Relaxed structures: In0.1875Ga0.8125As0.6875Sb0.3125/GaAs0.375Sb0.625 on InP(001)

Each layer is strained to the substrate's lattice, and an alloy is one quasirandom cell.

A superlattice of the two layers (As29Ga44In4Sb19), relaxed in r2SCAN:
96
Lattice="8.3226 0 0 0 8.3226 0 0 0 35.5507" pbc="T T T"
Ga 4.053 0.01 0.679
In 0.126 0.093 0.731
Ga 4.125 4.146 0.732
Ga 0.038 4.089 0.821
Sb 6.15 0.022 2.244
As 2.119 4.136 2.212
As 6.208 4.127 2.154
As 2.197 0.016 2.288
Ga 6.216 6.118 3.628
Ga 2.121 6.222 3.602
Ga 2.147 2.093 3.657
Ga 6.183 2.195 3.717
As 0.007 6.153 4.934
As 0.024 2.167 4.982
As 4.165 6.225 5.045
As 4.141 2.093 5.164
Ga 0.069 4.181 6.403
Ga 4.081 4.212 6.464
Ga 4.176 8.264 6.533
In 8.299 8.303 6.475
As 2.063 4.276 7.843
Sb 6.244 4.175 7.956
As 2.152 8.197 7.961
As 6.167 8.289 8.053
In 2.118 2.123 9.326
Ga 2.032 6.185 9.421
Ga 6.188 2.004 9.451
Ga 6.299 6.294 9.536
As 0.034 6.15 10.912
Sb 8.263 2.161 11
Sb 4.2 2.093 11.144
Sb 4.133 6.225 11.052
In 0.097 8.204 12.525
Ga 8.31 4.268 12.564
Ga 4.191 4.192 12.714
Ga 4.059 8.295 12.652
As 2.056 4.193 14.012
As 6.281 4.215 14.097
As 2.136 8.305 14.145
Sb 6.188 8.287 14.162
Ga 2.065 2.122 15.432
Ga 2.096 6.211 15.485
Ga 6.272 2.193 15.556
Ga 6.237 6.143 15.653
As 0.06 2.11 16.912
As 4.114 2.13 16.856
As 0.067 6.22 16.937
As 4.104 6.2 16.953
Ga 4.066 0.038 18.245
Ga 0.107 0.004 18.295
Ga 4.043 4.126 18.323
Ga 0.125 4.161 18.336
As 2.105 0.023 19.767
Sb 6.227 0.021 19.755
As 2.096 4.144 19.824
Sb 6.234 4.144 19.778
Ga 2.088 2.074 21.237
Ga 2.149 6.255 21.165
Ga 6.145 6.248 21.301
Ga 6.241 2.078 21.368
As 0.025 2.076 22.697
As 4.139 2.077 22.693
Sb 0.016 6.25 22.739
As 4.121 6.248 22.686
Ga 4.147 0.003 24.084
Ga 4.145 4.161 24.08
Ga 0.009 0.124 24.196
Ga 0.01 4.04 24.191
Sb 2.112 0.041 25.729
Sb 6.207 0.039 25.732
Sb 2.113 4.122 25.733
Sb 6.206 4.125 25.736
Ga 2.078 6.247 27.243
Ga 6.248 6.248 27.287
Ga 2.186 2.077 27.365
Ga 6.128 2.077 27.4
Sb 4.136 6.257 28.844
Sb 0.023 2.078 28.876
As 4.129 2.067 28.863
Sb 0.032 6.25 28.87
Ga 4.088 4.06 30.306
Ga 4.082 0.104 30.372
Ga 0.109 0.004 30.481
Ga 0.096 4.163 30.46
As 2.15 4.136 31.83
As 2.13 0.036 31.909
Sb 6.22 0.039 31.929
Sb 6.191 4.135 31.882
Ga 2.201 6.207 33.228
Ga 2.112 2.132 33.326
Ga 6.082 6.231 33.429
Ga 6.231 2.109 33.532
Sb 0.035 6.141 34.737
As 4.11 2.094 34.848
As 0.063 2.208 34.774
As 4.083 6.228 34.856
